Relaxed structures: CuGa2 with Ag on 3 of 7 Cu sites and Al on 6 of 14 Ga sites

The cell and atoms relaxed within their starting symmetry. The learned potential PET-MAD chose the sites of any additives.

The crystal (Ag3Al6Cu4Ga8), relaxed in r2SCAN:
21
Lattice="6.4555 -0.0014 0.0067 1.2894 7.0519 -0.0621 2.5894 2.0948 7.5352" pbc="T T T"
Ag 0.013 0.01 0.016
Ga 4.538 1.895 0.333
Ga 7.187 4.515 0.712
Ag 5.195 6.352 1.044
Ga 1.917 1.097 1.651
Ga 4.501 3.868 1.828
Cu 2.632 5.642 2.11
Ga 7.168 7.359 2.647
Al 1.936 3.308 2.881
Cu 6.436 4.913 3.192
Al 4.505 6.624 3.609
Al 5.796 2.537 3.891
Cu 3.879 4.231 4.275
Al 8.385 5.832 4.562
Ga 3.153 1.796 4.867
Cu 7.702 3.494 5.338
Al 5.823 5.225 5.639
Al 8.436 8.052 5.906
Ag 5.156 2.794 6.457
Ga 3.153 4.654 6.726
Ga 5.833 7.254 7.114
